Relaxed structures: I41/amd Sn(100) on P4/nmm CuMnAs(100)

4 cells of Sn(100) on 3 of CuMnAs(100), with [001] along [001]; the film is strained by −1.6% and −2.9% in the plane and +1.8% along its normal. The learned potential PET-MAD placed the film on the substrate, for up to three pairs of terminations. DFT then relaxed up to 6 Å on each side of the interface, with the rest of the substrate held and the rest of the film rigid, and the same atoms of each slab alone.

The interface (As21Cu21Mn21Sn32), relaxed in r2SCAN+rVV10:
95
Lattice="0 6.2691 0 -11.3303 0 0 0 0 36" pbc="T T F"
Cu -9.442 0 6.53
Cu -5.665 0 6.53
Cu -1.888 0 6.53
Mn -7.553 2.13 6.53
Mn -3.777 2.13 6.53
Mn 0 2.13 6.53
As -7.553 4.614 6.53
As -3.777 4.614 6.53
As 0 4.614 6.53
Cu -7.553 0 8.419
Cu -3.777 0 8.419
Cu 0 0 8.419
As -9.442 1.655 8.419
As -5.665 1.655 8.419
As -1.888 1.655 8.419
Mn -9.442 4.139 8.419
Mn -5.665 4.139 8.419
Mn -1.888 4.139 8.419
Cu -9.442 0 10.307
Cu -5.665 0 10.307
Cu -1.888 0 10.307
Mn -7.553 2.13 10.307
Mn -3.777 2.13 10.307
Mn 0 2.13 10.307
As -7.553 4.614 10.307
As -3.777 4.614 10.307
As 0 4.614 10.307
Cu -7.553 0 12.196
Cu -3.777 0 12.196
Cu 0 0 12.196
As -9.442 1.655 12.196
As -5.665 1.655 12.196
As -1.888 1.655 12.196
Mn -9.442 4.139 12.196
Mn -5.665 4.139 12.196
Mn -1.888 4.139 12.196
Cu -9.439 0.002 14.085
Cu -5.667 0.001 14.084
Mn -7.553 2.135 14.096
Mn -3.769 2.123 14.085
Mn -0.007 2.123 14.085
As -11.328 4.611 14.073
As -7.553 4.624 14.082
As -3.779 4.611 14.073
Cu -1.888 6.253 14.076
Cu -7.553 0.033 15.945
Cu -3.767 6.256 15.932
Cu -0.008 6.256 15.932
As -1.888 1.606 15.979
As -9.457 1.676 15.964
As -5.648 1.677 15.962
Mn -1.889 4.106 16
Mn -9.442 4.164 16.017
Mn -5.663 4.165 16.017
Mn -7.55 2.155 17.748
Cu -9.498 0.035 17.806
Cu -5.609 0.036 17.805
Mn -3.739 2.078 17.806
Mn -0.038 2.077 17.808
As -11.314 4.603 17.789
As -3.792 4.605 17.791
As -7.553 4.723 17.812
Cu -1.888 6.185 17.899
Sn -1.893 2.054 20.098
Sn -10.197 0.99 20.263
Sn -4.924 1.004 20.26
Sn -7.565 2.424 20.581
Sn -10.492 4.115 20.576
Sn -4.63 4.123 20.577
Sn -7.557 5.431 20.556
Sn -1.895 5.359 20.626
Sn -1.896 2.471 23.324
Sn -10.397 0.726 23.366
Sn -4.723 0.728 23.364
Sn -7.561 2.591 23.498
Sn -1.894 5.639 23.55
Sn -10.399 3.852 23.558
Sn -4.723 3.854 23.557
Sn -7.561 5.721 23.586
Sn -10.392 1.022 26.507
Sn -4.726 1.022 26.507
Sn -7.559 2.227 26.506
Sn -1.894 2.227 26.506
Sn -10.392 4.156 26.507
Sn -4.726 4.156 26.507
Sn -7.559 5.362 26.506
Sn -1.894 5.362 26.506
Sn -10.394 0.689 29.484
Sn -4.729 0.689 29.484
Sn -7.562 2.576 29.48
Sn -1.897 2.576 29.48
Sn -10.394 3.823 29.484
Sn -4.729 3.823 29.484
Sn -7.562 5.71 29.48
Sn -1.897 5.71 29.48

The strained slab of I41/amd Sn(100) alone (Sn32), relaxed in r2SCAN+rVV10:
32
Lattice="0 6.2691 0 -11.3303 0 0 0 0 22.4" pbc="T T F"
Sn -10.391 0.685 6.75
Sn -7.559 2.56 6.748
Sn -7.558 5.695 6.75
Sn -1.893 5.695 6.749
Sn -4.726 0.684 6.752
Sn -1.893 2.561 6.75
Sn -10.391 3.819 6.753
Sn -4.726 3.819 6.75
Sn -10.39 0.866 9.684
Sn -4.728 0.867 9.686
Sn -7.559 2.38 9.683
Sn -1.893 2.379 9.684
Sn -10.393 4.001 9.686
Sn -4.725 4.001 9.685
Sn -7.558 5.514 9.684
Sn -1.893 5.515 9.683
Sn -10.388 1.019 12.689
Sn -4.723 1.019 12.689
Sn -7.556 2.224 12.689
Sn -1.891 2.224 12.689
Sn -10.388 4.153 12.689
Sn -4.723 4.153 12.689
Sn -7.556 5.359 12.689
Sn -1.891 5.359 12.689
Sn -10.391 0.686 15.666
Sn -4.726 0.686 15.666
Sn -7.559 2.573 15.662
Sn -1.894 2.573 15.662
Sn -10.391 3.82 15.666
Sn -4.726 3.82 15.666
Sn -7.559 5.707 15.662
Sn -1.894 5.707 15.662
